Relaxed structures from a DFT study of Mg on Si's site next to a vacancy of N in Si3N4 (P63/m)

They can include metastable forms, forms that only their symmetry keeps from distorting, and reference structures, such as a clean host or a free molecule. Many lattices were held, and may come from another functional. Learned potentials proposed many of the starting structures, and made any amorphous part.

A supercell with the defect (1 Mg, 47 N and 35 Si atoms, charge -1), relaxed in r2SCAN:
83
Lattice="3.8027 -6.5865 -5.8122 3.8027 6.5865 -5.8122 7.6055 0 5.8122" pbc="T T T"
N 6.217 -2 -9.453
N 9.985 -0.21 -9.452
N 6.581 2.15 -9.438
Si 5.358 -1.627 -7.995
Si 10.009 -1.163 -8.01
Si 7.393 2.662 -7.993
N 9.967 -0.209 -6.594
N 6.573 2.149 -6.552
Si 7.819 -2.689 -6.535
N 6.212 -2.013 -6.538
Si 5.148 1.129 -6.54
Si 9.817 1.518 -6.54
N 5.176 -4.623 -5.086
Si 3.591 -3.916 -5.076
N 3.792 -2.199 -5.121
N 8.612 -2.178 -5.095
Si 5.388 -1.531 -5.082
Si 12.994 -1.51 -5.092
Si 9.997 -1.11 -5.108
N 5.247 0.195 -5.08
N 12.872 0.216 -5.102
N 8.979 2.034 -5.114
Si 7.388 2.677 -5.101
N 4.807 4.418 -5.083
N 7.591 4.398 -5.084
Si 6.213 5.431 -5.08
N 11.396 -2.165 -5.048
N 10.066 -0.101 -3.809
N 7.606 -4.411 -3.67
Si 9.824 1.531 -3.664
Si 6.02 -5.07 -3.635
N 10.413 -4.371 -3.619
Si 7.822 -2.678 -3.609
N 6.211 -1.995 -3.639
N 2.393 -0.214 -3.584
Si 5.204 1.143 -3.631
Si 12.755 1.138 -3.635
N 3.815 2.175 -3.641
N 6.593 2.182 -3.634
N 11.419 2.224 -3.615
Si 4.009 3.889 -3.638
N 10.029 4.621 -3.627
N 5.184 -4.609 -2.189
Si 11.256 -3.856 -2.177
N 8.58 -2.269 -2.179
N 3.799 -2.205 -2.177
Si 5.403 -1.536 -2.176
Si 2.422 -1.159 -2.158
Mg 10.187 -1.153 -2.185
N 12.756 0.13 -2.184
N 5.234 0.197 -2.175
N 8.995 1.977 -2.18
Si 7.419 2.672 -2.182
N 4.808 4.394 -2.189
N 7.601 4.397 -2.176
Si 9.194 5.075 -2.181
Si 9.001 -5.412 -0.735
N 7.606 -4.411 -0.694
N 10.415 -4.378 -0.74
Si 7.824 -2.677 -0.746
N 6.219 -1.982 -0.716
N 2.399 -0.209 -0.71
Si 5.208 1.152 -0.723
Si 2.224 1.512 -0.716
Si 9.824 1.521 -0.701
N 3.816 2.18 -0.735
N 6.599 2.189 -0.722
N 11.418 2.219 -0.732
Si 11.614 3.919 -0.731
N 10.026 4.621 -0.729
N 10.08 -0.109 -0.554
N 8.619 -2.171 0.733
Si 5.393 -1.525 0.728
Si 10.012 -1.124 0.742
N 5.245 0.21 0.735
Si 7.406 2.705 0.732
N 8.989 2.032 0.751
Si 7.821 -2.659 2.18
Si 5.201 1.174 2.183
Si 9.825 1.504 2.173
N 8.617 -2.155 3.642
N 5.236 0.218 3.629
N 9.004 1.958 3.639

A supercell with the defect (1 Mg, 47 N and 35 Si atoms, charge -1), relaxed in HSE06:
83
Lattice="3.8027 -6.5865 -5.8122 3.8027 6.5865 -5.8122 7.6055 0 5.8122" pbc="T T T"
N 6.217 -2.002 -9.454
N 9.985 -0.21 -9.452
N 6.579 2.15 -9.439
Si 5.358 -1.631 -7.997
Si 10.011 -1.162 -8.01
Si 7.391 2.661 -7.994
N 9.969 -0.209 -6.595
N 6.57 2.149 -6.553
Si 7.821 -2.69 -6.534
N 6.212 -2.015 -6.54
Si 5.145 1.126 -6.541
Si 9.817 1.518 -6.538
N 5.175 -4.623 -5.085
Si 3.589 -3.916 -5.078
N 3.792 -2.2 -5.125
N 8.613 -2.177 -5.094
Si 5.387 -1.533 -5.084
Si 12.994 -1.511 -5.092
Si 9.999 -1.108 -5.109
N 5.246 0.194 -5.079
N 12.871 0.215 -5.102
N 8.977 2.035 -5.113
Si 7.385 2.678 -5.102
N 4.808 4.418 -5.082
N 7.59 4.398 -5.085
Si 6.214 5.432 -5.08
N 11.395 -2.165 -5.046
N 10.071 -0.096 -3.812
N 7.606 -4.412 -3.671
Si 9.825 1.536 -3.663
Si 6.019 -5.069 -3.634
N 10.413 -4.371 -3.617
Si 7.821 -2.68 -3.609
N 6.211 -1.996 -3.641
N 2.392 -0.213 -3.584
Si 5.203 1.142 -3.631
Si 12.752 1.135 -3.634
N 3.815 2.175 -3.641
N 6.592 2.181 -3.635
N 11.42 2.226 -3.613
Si 4.01 3.888 -3.638
N 10.029 4.62 -3.628
N 5.183 -4.61 -2.187
Si 11.258 -3.856 -2.178
N 8.578 -2.27 -2.179
N 3.799 -2.206 -2.178
Si 5.403 -1.538 -2.178
Si 2.424 -1.159 -2.158
Mg 10.178 -1.144 -2.184
N 12.754 0.127 -2.183
N 5.232 0.196 -2.174
N 8.995 1.977 -2.178
Si 7.417 2.672 -2.182
N 4.809 4.395 -2.188
N 7.601 4.396 -2.177
Si 9.194 5.074 -2.182
Si 9.001 -5.412 -0.734
N 7.606 -4.412 -0.691
N 10.414 -4.377 -0.743
Si 7.823 -2.679 -0.745
N 6.218 -1.983 -0.717
N 2.399 -0.208 -0.711
Si 5.207 1.15 -0.723
Si 2.225 1.514 -0.715
Si 9.825 1.527 -0.698
N 3.817 2.18 -0.734
N 6.598 2.189 -0.723
N 11.419 2.221 -0.731
Si 11.616 3.92 -0.73
N 10.026 4.62 -0.73
N 10.086 -0.103 -0.548
N 8.62 -2.17 0.733
Si 5.393 -1.527 0.727
Si 10.014 -1.123 0.743
N 5.244 0.209 0.735
Si 7.403 2.707 0.732
N 8.987 2.033 0.753
Si 7.823 -2.658 2.18
Si 5.201 1.173 2.183
Si 9.825 1.505 2.174
N 8.619 -2.155 3.643
N 5.235 0.217 3.63
N 9.006 1.959 3.64

A supercell with the defect (1 Mg, 47 N and 35 Si atoms, charge -1), relaxed in PBEsol:
83
Lattice="3.8027 -6.5865 -5.8122 3.8027 6.5865 -5.8122 7.6055 0 5.8122" pbc="T T T"
N 6.219 -2.018 -9.452
N 9.99 -0.195 -9.451
N 6.564 2.141 -9.436
Si 5.345 -1.659 -7.996
Si 10.017 -1.15 -8.011
Si 7.374 2.661 -7.993
N 9.97 -0.195 -6.594
N 6.555 2.14 -6.553
Si 7.832 -2.69 -6.537
N 6.214 -2.03 -6.539
Si 5.13 1.108 -6.542
Si 9.813 1.533 -6.538
N 5.165 -4.612 -5.084
Si 3.572 -3.917 -5.074
N 3.792 -2.2 -5.123
N 8.623 -2.172 -5.096
Si 5.395 -1.548 -5.08
Si 12.999 -1.527 -5.091
Si 10.005 -1.097 -5.109
N 5.248 0.179 -5.078
N 12.874 0.201 -5.104
N 8.969 2.048 -5.113
Si 7.367 2.678 -5.104
N 4.818 4.424 -5.082
N 7.589 4.399 -5.087
Si 6.221 5.446 -5.08
N 11.392 -2.165 -5.04
N 10.082 -0.085 -3.808
N 7.609 -4.409 -3.671
Si 9.817 1.551 -3.663
Si 6.015 -5.052 -3.634
N 10.4 -4.372 -3.617
Si 7.844 -2.68 -3.608
N 6.226 -2.008 -3.637
N 2.396 -0.199 -3.583
Si 5.192 1.13 -3.631
Si 12.737 1.118 -3.634
N 3.812 2.175 -3.643
N 6.576 2.181 -3.635
N 11.418 2.226 -3.611
Si 4.021 3.887 -3.638
N 10.037 4.609 -3.627
N 5.176 -4.596 -2.187
Si 11.234 -3.828 -2.178
N 8.62 -2.269 -2.179
N 3.799 -2.207 -2.178
Si 5.41 -1.553 -2.176
Si 2.433 -1.145 -2.157
Mg 10.219 -1.137 -2.186
N 12.741 0.105 -2.185
N 5.229 0.183 -2.175
N 8.984 1.987 -2.18
Si 7.4 2.674 -2.183
N 4.819 4.399 -2.19
N 7.599 4.397 -2.175
Si 9.199 5.059 -2.181
Si 8.997 -5.424 -0.735
N 7.608 -4.41 -0.691
N 10.402 -4.378 -0.742
Si 7.847 -2.679 -0.746
N 6.234 -1.992 -0.718
N 2.402 -0.191 -0.711
Si 5.195 1.138 -0.724
Si 2.214 1.532 -0.718
Si 9.818 1.538 -0.703
N 3.814 2.181 -0.737
N 6.582 2.188 -0.723
N 11.417 2.22 -0.734
Si 11.63 3.918 -0.73
N 10.033 4.607 -0.729
N 10.099 -0.095 -0.556
N 8.635 -2.167 0.734
Si 5.4 -1.542 0.727
Si 10.023 -1.113 0.745
N 5.243 0.196 0.735
N 8.977 2.042 0.748
Si 7.386 2.707 0.731
Si 7.838 -2.659 2.181
Si 5.195 1.162 2.183
Si 9.815 1.521 2.173
N 8.631 -2.149 3.643
N 5.233 0.204 3.629
N 8.99 1.981 3.638

A supercell with the defect (1 Mg, 47 N and 35 Si atoms, charge -1), relaxed in RPBE:
83
Lattice="3.8027 -6.5865 -5.8122 3.8027 6.5865 -5.8122 7.6055 0 5.8122" pbc="T T T"
N 6.219 -2.014 -9.452
N 9.986 -0.196 -9.451
N 6.568 2.137 -9.435
Si 5.344 -1.663 -7.995
Si 10.014 -1.15 -8.011
Si 7.378 2.659 -7.993
N 9.965 -0.196 -6.594
N 6.56 2.135 -6.555
Si 7.829 -2.689 -6.536
N 6.213 -2.027 -6.539
Si 5.132 1.108 -6.543
Si 9.814 1.532 -6.538
N 5.165 -4.616 -5.083
Si 3.574 -3.918 -5.074
N 3.791 -2.2 -5.126
N 8.618 -2.168 -5.096
Si 5.395 -1.546 -5.08
Si 12.999 -1.523 -5.092
Si 10 -1.096 -5.107
N 5.253 0.181 -5.078
N 12.881 0.204 -5.105
N 8.97 2.044 -5.113
Si 7.37 2.677 -5.105
N 4.813 4.426 -5.082
N 7.589 4.399 -5.088
Si 6.218 5.445 -5.08
N 11.392 -2.162 -5.036
N 10.072 -0.091 -3.802
N 7.61 -4.408 -3.67
Si 9.815 1.544 -3.662
Si 6.017 -5.054 -3.634
N 10.404 -4.37 -3.616
Si 7.843 -2.676 -3.605
N 6.226 -2.003 -3.636
N 2.391 -0.2 -3.584
Si 5.196 1.131 -3.631
Si 12.74 1.118 -3.634
N 3.813 2.174 -3.643
N 6.58 2.179 -3.635
N 11.418 2.224 -3.611
Si 4.019 3.888 -3.638
N 10.037 4.613 -3.627
N 5.177 -4.6 -2.187
Si 11.24 -3.825 -2.177
N 8.62 -2.26 -2.179
N 3.799 -2.206 -2.179
Si 5.41 -1.549 -2.176
Mg 10.24 -1.152 -2.187
Si 2.43 -1.147 -2.157
N 12.738 0.101 -2.185
N 5.234 0.185 -2.174
N 8.983 1.981 -2.18
Si 7.403 2.673 -2.183
N 4.814 4.403 -2.189
N 7.599 4.399 -2.174
Si 9.199 5.063 -2.181
Si 9.001 -5.42 -0.736
N 7.61 -4.408 -0.693
N 10.407 -4.376 -0.743
Si 7.847 -2.675 -0.749
N 6.235 -1.987 -0.718
N 2.397 -0.193 -0.711
Si 5.2 1.141 -0.723
Si 2.214 1.53 -0.718
Si 9.816 1.531 -0.704
N 3.815 2.18 -0.736
N 6.586 2.188 -0.723
N 11.417 2.218 -0.734
Si 11.626 3.918 -0.731
N 10.032 4.611 -0.729
N 10.089 -0.102 -0.561
N 8.63 -2.165 0.734
Si 5.4 -1.538 0.727
Si 10.018 -1.113 0.743
N 5.25 0.2 0.736
N 8.976 2.038 0.747
Si 7.39 2.707 0.731
Si 7.835 -2.659 2.18
Si 5.2 1.165 2.184
Si 9.815 1.519 2.172
N 8.626 -2.148 3.643
N 5.241 0.207 3.629
N 8.991 1.978 3.638
